Relaxed point defects in BiTaO4 (P-1)

Each is one defect in a periodic cell, named by the atoms that it adds and removes. Nearby atoms may have rearranged, and its site needn't be the most stable one. Unless it was free, the lattice is the bulk crystal's, which may come from another functional.

One interstitial Na atom (Bi12NaO48Ta12, charge +1), loosely relaxed in r2SCAN:
73
Lattice="-5.6038 -1.6918 7.6245 -6.0509 7.6861 -0.0129 -5.1166 -5.9762 -7.5901" pbc="T T T"
O -9.067 -0.792 -7.176
O -5.416 -5.099 -6.481
Ta -6.819 -3.759 -6.061
O -8.539 -2.967 -5.513
Ta -9.559 -1.298 -5.265
O -10.779 0.329 -5.084
O -8.073 -0.142 -4.789
Bi -10.138 2.347 -4.559
O -6.423 -4.303 -4.14
O -9.866 -1.739 -3.417
O -4.307 -1.685 -3.379
Bi -6.63 -0.604 -2.959
Bi -12.258 -0.646 -2.889
O -8.678 1.912 -2.769
O -8.248 -5.785 -2.724
O -11.542 1.372 -2.46
O -5.952 1.404 -2.451
Ta -6.704 -4.702 -2.267
Ta -7.16 3.028 -2.346
O -7.674 -2.993 -2.068
O -8.202 4.693 -2.092
O -10.535 -3.819 -1.752
O -4.983 -3.817 -1.655
O -5.455 3.893 -1.644
Ta -9.389 -2.285 -1.522
Ta -3.878 -2.298 -1.45
O -13.845 -0.477 -1.282
O -8.252 -0.523 -1.349
O -2.66 -0.509 -1.349
O -10.874 -0.98 -1.076
O -5.264 -0.909 -1.036
Bi -9.324 -6.552 -0.876
Bi -9.7 1.097 -0.866
Bi -4.154 1.107 -0.871
O -7.658 2.548 -0.414
O -7.2 -5.121 -0.35
Na -11.772 -3.072 -0.123
O -9.248 -2.56 0.405
O -9.559 5.164 0.407
Bi -6.966 -1.083 0.927
Bi -7.449 6.538 0.896
Bi -12.744 -0.854 1.019
O -5.904 0.938 1.091
O -11.492 1.034 1.121
O -8.508 0.539 1.315
O -2.911 0.495 1.354
O -14.156 0.663 1.436
Ta -7.293 2.333 1.448
Ta -12.889 2.432 1.533
O -6.164 3.834 1.654
O -11.771 3.926 1.687
O -11.294 -3.927 1.813
O -9.019 3.026 2.063
O -8.516 -4.561 2.193
Ta -9.592 -2.931 2.394
Ta -10.013 4.712 2.355
O -10.824 -1.328 2.545
O -5.176 -1.345 2.5
O -8.07 -1.821 2.804
O -8.501 5.816 2.773
Bi -10.059 0.692 2.931
Bi -4.459 0.652 2.968
O -6.924 1.742 3.399
O -12.43 1.802 3.445
O -10.274 4.23 4.2
Bi -6.718 -2.393 4.688
O -8.734 0.205 4.865
O -5.99 -0.356 5.104
Ta -7.18 1.241 5.2
O -8.15 2.959 5.622
Ta -9.917 3.69 6.142
O -11.324 5.057 6.516
O -7.547 0.846 7.251
